Relaxed structures from a DFT study of interstitial Cu in SiGe (F-43m)

They can include metastable forms and reference structures, such as a clean host or a free molecule. Learned potentials proposed many of the starting structures, and made any amorphous part.

A periodic cell (CuGe128Si128, net moment 1 μB), relaxed in DD-r2SCAN (7.7% exact exchange):
257
Lattice="-11.077 11.077 11.077 11.077 -11.077 11.077 11.077 11.077 -11.077" pbc="T T T"
Si 9.694 9.693 -9.69
Si 9.688 6.927 -6.924
Si 6.922 9.693 -6.923
Ge 8.306 5.54 -5.539
Ge 13.842 5.543 -5.54
Ge 5.538 8.309 -5.538
Ge 11.075 8.31 -5.539
Ge 8.306 11.077 -5.538
Ge 5.538 13.846 -5.538
Si 4.154 4.153 -4.155
Si 9.69 4.156 -4.155
Si 6.922 6.924 -4.154
Si 12.459 6.925 -4.155
Si 4.154 9.693 -4.154
Si 9.691 9.693 -4.154
Si 6.922 12.461 -4.154
Si 4.154 15.23 -4.154
Si 15.223 4.166 -4.147
Ge 2.77 2.77 -2.769
Ge 13.844 2.771 -2.768
Ge 5.539 5.537 -2.771
Ge 11.077 5.538 -2.771
Ge 2.771 8.31 -2.769
Ge 8.308 8.308 -2.77
Ge 5.538 11.077 -2.769
Ge 2.769 13.847 -2.77
Ge 8.305 13.844 -2.769
Si 4.154 1.384 -1.385
Si 9.69 1.384 -1.383
Si 15.223 1.392 -1.372
Si 1.386 4.155 -1.384
Si 6.923 4.15 -1.388
Si 12.46 4.155 -1.383
Si 4.154 6.921 -1.387
Si 9.693 6.922 -1.386
Si 6.923 9.692 -1.386
Si 4.153 12.462 -1.386
Ge 2.77 0.001 0.001
Ge 8.305 0 0.001
Ge 13.842 -0.002 0.004
Ge 19.388 0.002 0.004
Ge 0.005 2.771 0.006
Ge 5.539 2.768 -0.001
Ge 11.077 2.768 0
Ge 16.617 2.773 0.004
Ge 2.77 5.539 0
Ge 8.309 5.533 -0.006
Ge 13.847 5.538 0
Ge 0 8.309 0
Ge 5.54 8.304 -0.004
Ge 11.082 8.306 -0.006
Ge 2.765 11.079 -0.004
Ge 8.311 11.075 -0.004
Ge 5.536 13.85 -0.004
Ge 2.767 16.622 -0.006
Ge -0.001 19.386 0
Si 4.154 -1.384 1.385
Si 9.688 -1.385 1.388
Si 15.23 -1.385 1.386
Si 1.388 1.385 1.388
Si 6.922 1.384 1.385
Si 12.459 1.384 1.387
Si 18 1.385 1.386
Si -1.384 4.155 1.386
Si 4.154 4.152 1.382
Si 9.693 4.152 1.384
Si 15.231 4.156 1.387
Si 1.383 6.922 1.383
Si 6.922 6.913 1.374
Si 12.463 6.922 1.384
Si 4.146 9.685 1.372
Si 9.702 9.693 1.374
Si 1.374 12.461 1.374
Si 6.93 12.469 1.372
Si 4.154 15.242 1.374
Si 1.383 18.002 1.384
Ge 8.334 8.281 2.743
Ge 5.538 11.077 2.737
Ge 2.742 13.873 2.743
Ge 2.768 -2.768 2.769
Ge 8.305 -2.77 2.772
Ge 13.846 -2.769 2.77
Ge 19.382 -2.767 2.769
Ge 0.001 0.001 2.771
Ge 5.538 0 2.77
Ge 11.075 0 2.771
Ge 16.615 0 2.77
Ge -2.77 2.77 2.77
Ge 2.771 2.77 2.772
Ge 8.307 2.768 2.769
Ge 13.848 2.767 2.769
Ge 0 5.539 2.771
Ge 5.54 5.534 2.765
Ge 11.082 5.533 2.767
Ge -2.769 8.31 2.771
Ge 2.767 8.306 2.768
Ge -0.005 11.079 2.765
Ge -2.771 13.847 2.769
Ge -0.006 16.621 2.767
Si 4.146 6.91 4.146
Si 1.371 9.685 4.146
Si 6.944 9.671 4.132
Si 4.132 12.483 4.132
Si 4.153 -4.153 4.154
Si 9.694 -4.152 4.155
Si 15.231 -4.153 4.154
Si 1.385 -1.384 4.155
Si 6.922 -1.385 4.155
Si 12.462 -1.384 4.154
Si -1.386 1.384 4.155
Si 4.154 1.385 4.155
Si 9.691 1.384 4.155
Si 15.231 1.384 4.154
Si -4.155 4.153 4.154
Si 1.382 4.152 4.155
Si 6.923 4.153 4.154
Si 12.465 4.15 4.153
Si -1.387 6.921 4.155
Si 9.702 6.913 4.154
Si -4.154 9.693 4.155
Si -1.386 12.462 4.154
Si -4.155 15.23 4.155
Si 1.374 15.241 4.154
Ge 8.311 -5.534 5.54
Ge 13.848 -5.537 5.539
Ge 5.538 -2.769 5.539
Ge 11.078 -2.767 5.539
Ge 2.77 0 5.539
Ge 8.306 0 5.539
Ge 13.847 0 5.539
Ge -0.002 2.768 5.539
Ge 5.538 2.769 5.539
Ge 11.078 2.768 5.538
Ge -2.772 5.537 5.539
Ge 2.765 5.534 5.54
Ge 8.311 5.534 5.537
Ge 13.848 5.537 5.538
Ge -5.539 8.309 5.539
Ge -0.005 8.304 5.54
Ge 5.538 8.276 5.538
Ge 11.081 8.304 5.537
Ge -2.77 11.077 5.538
Ge 2.737 11.077 5.538
Cu 5.538 11.077 5.538
Ge 8.339 11.077 5.538
Ge -5.539 13.845 5.538
Ge -0.005 13.85 5.537
Ge 5.538 13.878 5.538
Si 9.702 -6.913 6.923
Si 6.923 -4.153 6.923
Si 12.465 -4.15 6.924
Si 4.154 -1.385 6.922
Si 9.691 -1.384 6.922
Si 1.385 1.384 6.923
Si 6.922 1.385 6.922
Si 12.462 1.384 6.923
Si -1.389 4.15 6.924
Si 4.153 4.153 6.923
Si 9.694 4.152 6.922
Si -4.155 6.924 6.922
Si 1.374 6.913 6.923
Si 6.93 6.91 6.93
Si 12.463 6.921 6.922
Si -6.924 9.693 6.922
Si -1.386 9.692 6.923
Si 4.132 9.671 6.945
Si 9.705 9.685 6.93
Si -4.154 12.461 6.922
Si 1.372 12.469 6.93
Si 6.944 12.483 6.945
Ge 8.334 -8.281 8.334
Ge 5.54 -5.534 8.311
Ge 11.082 -5.533 8.31
Ge 2.771 -2.77 8.306
Ge 8.307 -2.768 8.308
Ge 0.001 0 8.306
Ge 5.538 0 8.307
Ge 11.075 0.001 8.306
Ge 2.768 2.768 8.308
Ge 8.305 2.77 8.306
Ge -5.54 5.54 8.306
Ge -0.006 5.533 8.31
Ge 5.536 5.534 8.312
Ge 11.076 5.539 8.306
Ge -2.771 8.308 8.308
Ge 2.742 8.282 8.334
Ge 8.309 8.306 8.309
Ge -5.539 11.077 8.307
Ge -0.005 11.075 8.312
Ge 5.538 11.077 8.34
Ge -2.769 13.844 8.306
Si 9.702 -9.693 9.703
Si 6.922 -6.913 9.703
Si 4.154 -4.152 9.694
Si 9.693 -4.152 9.693
Si 1.388 -1.385 9.689
Si 6.922 -1.384 9.692
Si 12.459 -1.384 9.69
Si -1.383 1.384 9.691
Si 4.154 1.384 9.692
Si 9.688 1.385 9.689
Si -4.155 4.156 9.69
Si 1.383 4.152 9.693
Si 6.922 4.152 9.695
Si 12.46 4.155 9.691
Si -6.924 6.927 9.689
Si -1.387 6.923 9.693
Si 4.154 6.913 9.703
Si 9.693 6.922 9.694
Si -9.691 9.693 9.695
Si -4.155 9.693 9.692
Si 1.374 9.693 9.703
Si 6.93 9.685 9.705
Ge 8.309 -5.533 11.083
Ge 5.539 -2.768 11.078
Ge 2.771 -0.001 11.076
Ge 8.305 0.001 11.076
Ge -0.001 2.768 11.077
Ge 5.537 2.768 11.078
Ge 11.071 2.771 11.071
Ge -2.771 5.539 11.077
Ge 2.767 5.533 11.083
Ge 8.306 5.539 11.077
Ge -5.54 8.31 11.076
Ge -0.006 8.306 11.083
Ge 5.536 8.304 11.081
Si 6.923 -4.15 12.465
Si 4.154 -1.384 12.462
Si 9.69 -1.384 12.459
Si 1.386 1.384 12.46
Si 6.922 1.384 12.462
Si -1.384 4.155 12.46
Si 4.153 4.15 12.465
Si 9.69 4.155 12.461
Si -4.155 6.925 12.46
Si 1.383 6.923 12.463
Si 6.922 6.921 12.464
Ge 5.539 -5.537 13.848
Ge 2.77 -2.769 13.846
Ge 0.004 -0.002 13.842
Ge 5.538 0 13.847
Ge -2.768 2.771 13.845
Ge 2.768 2.767 13.849
Ge -5.541 5.543 13.842
Ge -0.001 5.539 13.848
Ge 5.537 5.537 13.848
Si 4.154 -4.153 15.232
Si 1.385 -1.385 15.231
Si -1.372 1.392 15.223
Si 4.153 1.384 15.232
Si -4.147 4.167 15.223
Si 1.386 4.156 15.232
Ge 2.769 0 16.615
Ge 0.004 2.773 16.617
Si 1.385 1.385 18
Ge 2.768 -2.767 19.383
Ge 0.004 0.002 19.389

A periodic cell (CuGe128Si128, charge +1), relaxed in r2SCAN:
257
Lattice="-11.0935 11.0935 11.0935 11.0935 -11.0935 11.0935 11.0935 11.0935 -11.0935" pbc="T T T"
Si 9.716 9.694 -9.694
Ge 8.327 8.313 -8.312
Si 9.713 6.927 -6.926
Si 6.946 9.694 -6.924
Ge 13.864 5.552 -5.552
Ge 8.318 5.545 -5.545
Ge 5.545 8.319 -5.54
Ge 11.095 8.321 -5.545
Ge 8.321 11.094 -5.54
Ge 5.547 13.868 -5.54
Si 4.161 4.158 -4.158
Si 9.705 4.159 -4.159
Si 15.26 4.171 -4.17
Si 6.935 6.932 -4.156
Si 12.481 6.935 -4.159
Si 4.16 9.708 -4.156
Si 9.708 9.705 -4.156
Si 6.932 12.48 -4.156
Si 4.157 15.256 -4.156
Ge 2.775 2.773 -2.772
Ge 8.318 2.774 -2.773
Ge 13.834 2.806 -2.805
Ge 5.546 5.546 -2.772
Ge 11.088 5.552 -2.776
Ge 2.773 8.32 -2.771
Ge 8.319 8.321 -2.771
Ge 5.546 11.094 -2.77
Ge 2.774 13.866 -2.771
Si 4.161 1.387 -1.387
Si 9.702 1.386 -1.386
Si 15.221 1.419 -1.418
Si 1.389 4.162 -1.389
Si 6.933 4.16 -1.386
Si 12.469 4.171 -1.38
Si 4.16 6.934 -1.386
Si 9.704 6.936 -1.384
Si 1.386 9.708 -1.386
Si 6.933 9.707 -1.385
Si 4.159 12.48 -1.385
Si 1.388 15.252 -1.384
Ge 2.776 0 0
Ge 8.316 0 0
Ge 13.835 0 0
Cu 16.64 0 0
Ge 19.444 0 0
Ge 0.006 2.775 0.001
Ge 5.546 2.774 0
Ge 11.086 2.775 -0.001
Ge 16.64 2.805 0
Ge 2.774 5.547 0
Ge 8.318 5.547 0
Ge 13.865 5.553 0
Ge 0 8.322 0
Ge 5.546 8.32 0
Ge 11.092 8.322 0
Ge 2.773 11.094 0
Ge 8.32 11.094 0
Ge 0 13.866 0
Ge 5.546 13.867 0
Ge 2.774 16.64 0
Ge 0.006 19.413 0
Si 4.161 -1.387 1.387
Si 9.702 -1.386 1.386
Si 15.221 -1.418 1.419
Si 1.39 1.386 1.386
Si 6.931 1.387 1.387
Si 12.47 1.4 1.4
Si 18.058 1.419 1.419
Si -1.377 4.171 1.38
Si 4.16 4.16 1.386
Si 9.703 4.162 1.389
Si 15.24 4.17 1.4
Si 1.388 6.935 1.385
Si 6.932 6.934 1.387
Si 12.478 6.937 1.389
Si -1.387 9.707 1.386
Si 4.159 9.707 1.385
Si 9.706 9.708 1.387
Si 1.386 12.48 1.387
Si 6.933 12.48 1.385
Si -1.385 15.25 1.389
Si 4.16 15.254 1.387
Si 1.39 18.025 1.389
Ge 2.775 -2.772 2.773
Ge 8.318 -2.773 2.774
Ge 13.834 -2.805 2.806
Ge 0.006 0.001 2.775
Ge 5.546 0 2.774
Ge 11.086 -0.001 2.775
Ge 16.64 0 2.805
Ge -2.742 2.806 2.806
Ge 2.775 2.774 2.774
Ge 8.318 2.773 2.773
Ge 13.859 2.781 2.781
Ge 5.546 5.546 2.772
Ge 11.091 5.549 2.773
Ge 0.004 5.552 2.776
Ge -2.774 8.322 2.774
Ge 2.773 8.321 2.772
Ge 8.319 8.32 2.772
Ge -0.001 11.094 2.772
Ge 5.546 11.094 2.77
Ge -2.775 13.865 2.773
Ge 2.773 13.867 2.772
Ge 0.001 16.639 2.773
Si 4.161 -4.158 4.158
Si 9.705 -4.159 4.159
Si 15.26 -4.17 4.171
Si 1.39 -1.389 4.162
Si 6.933 -1.386 4.16
Si 12.469 -1.38 4.171
Si -1.377 1.38 4.171
Si 4.16 1.386 4.16
Si 9.703 1.389 4.162
Si 15.24 1.4 4.17
Si -4.167 4.171 4.171
Si 1.387 4.159 4.159
Si 6.931 4.158 4.158
Si 12.473 4.167 4.167
Si -1.389 6.935 4.159
Si 4.157 6.932 4.157
Si 9.705 6.935 4.159
Si -4.162 9.707 4.16
Si 1.384 9.705 4.157
Si 6.932 9.708 4.156
Si -1.389 12.478 4.158
Si 4.16 12.48 4.156
Si -4.159 15.25 4.162
Si 1.387 15.252 4.159
Ge 8.318 -5.545 5.545
Ge 5.546 -2.772 5.546
Ge 2.774 0 5.547
Ge 8.318 0 5.547
Ge 5.546 2.772 5.546
Ge 11.091 2.773 5.549
Ge 2.774 5.545 5.545
Ge 8.322 5.542 5.542
Ge 13.867 5.549 5.549
Ge -5.547 8.322 5.547
Ge -0.002 8.321 5.545
Ge 5.547 8.319 5.54
Ge 11.098 8.318 5.542
Ge -2.775 11.094 5.546
Ge 2.771 11.094 5.54
Ge 8.321 11.093 5.54
Ge -5.548 13.866 5.547
Ge -0.006 13.87 5.542
Ge 5.545 13.868 5.54
Ge 13.864 -5.552 5.552
Ge 11.088 -2.776 5.552
Ge 13.865 0 5.553
Ge 0.004 2.776 5.552
Ge -2.771 5.552 5.552
Si 9.713 -6.926 6.927
Si 6.935 -4.156 6.932
Si 12.481 -4.159 6.935
Si 4.16 -1.386 6.934
Si 9.704 -1.384 6.936
Si 1.388 1.385 6.936
Si 6.932 1.387 6.934
Si 12.478 1.389 6.937
Si -1.389 4.159 6.935
Si 4.157 4.157 6.932
Si 9.705 4.159 6.935
Si -4.163 6.936 6.936
Si 1.379 6.927 6.927
Si 6.926 6.923 6.923
Si 12.481 6.935 6.935
Si -6.934 9.708 6.934
Si -1.391 9.705 6.932
Si 4.146 9.694 6.924
Si 9.717 9.714 6.923
Si -4.161 12.48 6.934
Si 1.376 12.474 6.923
Si 6.946 12.493 6.924
Ge 8.327 -8.312 8.313
Ge 5.545 -5.54 8.319
Ge 11.095 -5.545 8.321
Ge 2.773 -2.771 8.32
Ge 8.319 -2.771 8.321
Ge 0 0 8.322
Ge 5.546 0 8.32
Ge 11.092 0 8.322
Ge -2.774 2.774 8.322
Ge 2.774 2.772 8.321
Ge 8.319 2.772 8.32
Ge -5.547 5.547 8.322
Ge -0.002 5.545 8.321
Ge 5.547 5.54 8.319
Ge 11.098 5.542 8.318
Ge -8.319 8.32 8.32
Ge -2.776 8.321 8.321
Ge 2.765 8.313 8.313
Ge 8.352 8.288 8.288
Ge -5.547 11.094 8.32
Ge -0.007 11.094 8.319
Ge 5.546 11.094 8.289
Si 9.716 -9.694 9.694
Si 6.946 -6.924 9.694
Si 4.16 -4.156 9.708
Si 9.708 -4.156 9.705
Si 1.386 -1.386 9.708
Si 6.933 -1.385 9.707
Si -1.387 1.386 9.707
Si 4.159 1.385 9.707
Si 9.706 1.387 9.708
Si -4.161 4.16 9.707
Si 1.384 4.157 9.705
Si 6.932 4.156 9.708
Si -6.934 6.934 9.708
Si -1.391 6.932 9.705
Si 4.146 6.924 9.694
Si 9.717 6.923 9.714
Si -9.703 9.708 9.708
Si -4.162 9.707 9.707
Si 1.377 9.694 9.694
Si 6.965 9.675 9.675
Ge 8.321 -5.54 11.094
Ge 5.546 -2.77 11.094
Ge 2.773 0 11.094
Ge 8.32 0 11.094
Ge -0.001 2.772 11.094
Ge 5.546 2.77 11.094
Ge -2.775 5.546 11.094
Ge 2.772 5.54 11.094
Ge 8.321 5.54 11.093
Ge -5.547 8.32 11.094
Ge -0.007 8.319 11.094
Ge 5.546 8.289 11.094
Si 6.932 -4.156 12.48
Si 4.159 -1.385 12.48
Si 1.386 1.387 12.48
Si 6.933 1.385 12.48
Si -1.389 4.158 12.478
Si 4.16 4.156 12.48
Si -4.161 6.934 12.48
Si 1.376 6.923 12.474
Si 6.946 6.924 12.493
Ge 5.547 -5.54 13.868
Ge 2.773 -2.771 13.866
Ge 0 0 13.866
Ge 5.546 0 13.867
Ge -2.775 2.773 13.865
Ge 2.773 2.772 13.867
Ge -5.548 5.547 13.866
Ge -0.006 5.542 13.87
Ge 5.545 5.54 13.868
Si 4.157 -4.156 15.256
Si 1.388 -1.384 15.252
Si -1.386 1.389 15.25
Si 4.16 1.387 15.254
Si -4.159 4.162 15.25
Si 1.387 4.159 15.252
Ge 2.774 0 16.64
Ge 0.001 2.773 16.639
Si 1.389 1.389 18.025
Ge 0.006 -0.001 19.413

A periodic cell (CuGe128Si128, net moment 1 μB), relaxed in r2SCAN:
257
Lattice="-11.0935 11.0935 11.0935 11.0935 -11.0935 11.0935 11.0935 11.0935 -11.0935" pbc="T T T"
Si 9.708 9.708 -9.705
Si 9.702 6.938 -6.934
Ge 8.317 5.549 -5.547
Ge 13.861 5.551 -5.548
Ge 5.546 8.321 -5.547
Ge 11.091 8.322 -5.548
Ge 8.318 11.094 -5.547
Ge 5.546 13.866 -5.547
Si 4.16 4.16 -4.16
Si 9.704 4.163 -4.161
Si 15.245 4.173 -4.152
Si 6.932 6.935 -4.161
Si 12.477 6.936 -4.161
Si 4.16 9.708 -4.16
Si 9.705 9.708 -4.161
Si 6.932 12.48 -4.161
Si 4.159 15.253 -4.161
Ge 2.773 2.774 -2.773
Ge 13.864 2.775 -2.772
Ge 5.547 5.546 -2.775
Ge 11.093 5.547 -2.775
Ge 2.775 8.322 -2.773
Ge 8.32 8.32 -2.775
Ge 5.546 11.094 -2.774
Ge 8.317 13.865 -2.773
Si 4.159 1.387 -1.386
Si 9.704 1.386 -1.384
Si 15.245 1.395 -1.374
Si 1.388 4.161 -1.385
Si 6.934 4.157 -1.39
Si 12.478 4.162 -1.385
Si 4.161 6.931 -1.389
Si 9.707 6.933 -1.389
Si 6.933 9.707 -1.388
Si 4.159 12.48 -1.388
Ge 2.774 0.001 0.002
Ge 8.317 -0.001 0.002
Ge 13.862 -0.002 0.004
Ge 19.416 0.002 0.004
Ge 0.005 2.776 0.006
Ge 5.547 2.772 -0.001
Ge 11.093 2.772 0
Ge 16.641 2.778 0.004
Ge 2.775 5.547 0.001
Ge 8.322 5.542 -0.005
Ge 13.868 5.547 0
Ge 0 8.322 0.001
Ge 5.548 8.317 -0.004
Ge 11.098 8.318 -0.005
Ge 2.768 11.096 -0.004
Ge 8.323 11.092 -0.004
Ge 5.543 13.871 -0.004
Ge 2.77 16.646 -0.006
Ge -0.002 19.415 0
Si 4.159 -1.386 1.388
Si 9.702 -1.388 1.391
Si 15.252 -1.387 1.387
Si 1.389 1.387 1.391
Si 6.932 1.386 1.388
Si 12.477 1.386 1.389
Si 18.026 1.387 1.387
Si -1.386 4.161 1.389
Si 4.161 4.158 1.385
Si 9.707 4.158 1.386
Si 15.254 4.163 1.389
Si 1.385 6.932 1.386
Si 6.932 6.924 1.376
Si 12.481 6.933 1.386
Si 4.151 9.699 1.374
Si 9.716 9.707 1.377
Si 1.375 12.48 1.377
Si 6.94 12.488 1.373
Si 4.159 15.264 1.376
Si 1.384 18.029 1.386
Ge 8.344 8.296 2.749
Ge 5.545 11.094 2.741
Ge 2.746 13.892 2.748
Ge 2.772 -2.773 2.773
Ge 8.317 -2.774 2.776
Ge 13.865 -2.774 2.774
Ge 19.41 -2.771 2.772
Ge 0 0.001 2.775
Ge 5.546 0 2.775
Ge 11.091 -0.001 2.775
Ge 16.639 0 2.773
Ge -2.774 2.774 2.774
Ge 2.775 2.774 2.776
Ge 8.32 2.772 2.774
Ge 13.868 2.772 2.772
Ge 0 5.547 2.776
Ge 5.548 5.543 2.77
Ge 11.098 5.541 2.771
Ge -2.774 8.323 2.777
Ge 2.771 8.318 2.772
Ge -0.005 11.095 2.77
Ge -2.775 13.867 2.774
Ge -0.007 16.646 2.771
Si 6.952 9.687 4.141
Si 4.138 12.501 4.139
Si 4.159 -4.159 4.16
Si 9.708 -4.158 4.161
Si 15.253 -4.159 4.161
Si 1.386 -1.386 4.161
Si 6.932 -1.387 4.161
Si 12.48 -1.386 4.161
Si 18.025 -1.386 4.159
Si -1.388 1.386 4.16
Si 4.16 1.387 4.161
Si 9.705 1.386 4.161
Si 15.253 1.386 4.16
Si -4.162 4.16 4.161
Si 1.384 4.158 4.162
Si 6.933 4.159 4.16
Si 12.483 4.157 4.159
Si -1.389 6.931 4.162
Si 4.152 6.92 4.153
Si 9.716 6.924 4.16
Si -4.161 9.708 4.162
Si 1.373 9.699 4.153
Si -1.389 12.48 4.16
Si -4.162 15.253 4.161
Si 1.375 15.264 4.16
Ge 8.323 -5.543 5.549
Ge 13.868 -5.546 5.547
Ge 5.546 -2.774 5.547
Ge 11.094 -2.772 5.548
Ge 2.773 0 5.547
Ge 8.319 -0.001 5.547
Ge 13.867 0 5.546
Ge -0.002 2.772 5.547
Ge 5.546 2.773 5.547
Ge 11.094 2.772 5.546
Ge -2.776 5.545 5.548
Ge 2.769 5.543 5.549
Ge 8.323 5.543 5.545
Ge 13.867 5.546 5.546
Ge -5.548 8.321 5.548
Ge -0.005 8.316 5.55
Ge 5.546 8.287 5.547
Ge 11.096 8.316 5.545
Ge -2.775 11.094 5.548
Ge 2.74 11.093 5.547
Cu 5.543 11.096 5.546
Ge 8.351 11.094 5.547
Ge -5.548 13.866 5.547
Ge -0.005 13.871 5.545
Ge 5.545 13.899 5.546
Si 9.716 -6.923 6.934
Si 6.933 -4.159 6.934
Si 12.483 -4.157 6.934
Si 4.16 -1.387 6.933
Si 9.706 -1.387 6.933
Si 1.386 1.386 6.933
Si 6.932 1.386 6.933
Si 12.48 1.386 6.933
Si -1.391 4.156 6.934
Si 4.159 4.158 6.934
Si 9.708 4.158 6.933
Si -4.162 6.934 6.933
Si 1.375 6.923 6.934
Si 6.94 6.92 6.941
Si 12.481 6.931 6.933
Si -6.935 9.708 6.933
Si -1.389 9.707 6.934
Si 9.719 9.699 6.941
Si -4.161 12.48 6.933
Si 1.373 12.488 6.941
Si 4.139 9.686 6.954
Si 6.952 12.5 6.953
Ge 8.344 -8.295 8.345
Ge 5.548 -5.542 8.324
Ge 11.098 -5.541 8.323
Ge 2.775 -2.774 8.318
Ge 8.32 -2.773 8.321
Ge 0 -0.001 8.318
Ge 5.546 0 8.32
Ge 11.091 0 8.319
Ge 2.772 2.772 8.321
Ge 8.317 2.773 8.318
Ge 13.866 2.774 8.319
Ge -5.549 5.548 8.319
Ge -0.007 5.541 8.323
Ge 5.544 5.542 8.324
Ge 11.092 5.547 8.318
Ge -2.776 8.32 8.321
Ge 2.747 8.295 8.345
Ge 8.321 8.318 8.322
Ge -5.548 11.094 8.32
Ge -0.005 11.092 8.324
Ge -2.774 13.865 8.318
Ge 5.546 11.094 8.352
Si 9.716 -9.706 9.717
Si 6.932 -6.923 9.717
Si 4.16 -4.158 9.709
Si 9.707 -4.158 9.708
Si 1.389 -1.387 9.703
Si 6.932 -1.386 9.707
Si 12.478 -1.386 9.705
Si -1.386 1.386 9.705
Si 4.16 1.386 9.707
Si 9.702 1.387 9.704
Si -4.162 4.162 9.705
Si 1.385 4.158 9.708
Si 6.931 4.158 9.709
Si 12.478 4.161 9.705
Si -6.935 6.937 9.703
Si -1.39 6.932 9.708
Si 4.159 6.923 9.717
Si 9.707 6.932 9.708
Si -9.706 9.708 9.709
Si -4.162 9.708 9.707
Si 1.375 9.707 9.717
Si 6.94 9.699 9.72
Ge 8.322 -5.541 11.1
Ge 5.547 -2.772 11.096
Ge 2.774 -0.001 11.093
Ge 8.317 0.001 11.093
Ge -0.001 2.771 11.094
Ge 5.545 2.771 11.095
Ge 11.087 2.776 11.088
Ge -2.777 5.546 11.094
Ge 2.77 5.541 11.099
Ge 8.317 5.547 11.093
Ge -5.549 8.322 11.093
Ge -0.007 8.318 11.099
Ge 5.543 8.316 11.097
Si 6.933 -4.156 12.485
Si 4.16 -1.386 12.481
Si 9.704 -1.386 12.479
Si 1.387 1.386 12.478
Si 6.932 1.386 12.481
Si -1.387 4.161 12.479
Si 4.158 4.156 12.484
Si 9.703 4.161 12.48
Si -4.163 6.935 12.478
Si 1.384 6.932 12.482
Si 6.931 6.931 12.482
Ge 5.546 -5.545 13.869
Ge 2.773 -2.773 13.867
Ge 0.003 -0.002 13.863
Ge 5.546 0 13.869
Ge -2.773 2.775 13.865
Ge 2.771 2.771 13.869
Ge -0.002 5.546 13.869
Ge 5.545 5.546 13.869
Ge -5.55 5.551 13.863
Si -1.375 1.394 15.246
Si -4.154 4.173 15.246
Si 4.16 -4.159 15.255
Si 1.386 -1.387 15.254
Si 4.159 1.386 15.255
Si 1.387 4.162 15.255
Ge 2.772 0 16.641
Ge 0.003 2.777 16.642
Si 1.386 1.387 18.028
Ge 2.771 -2.771 19.412
Ge 0.003 0.002 19.418
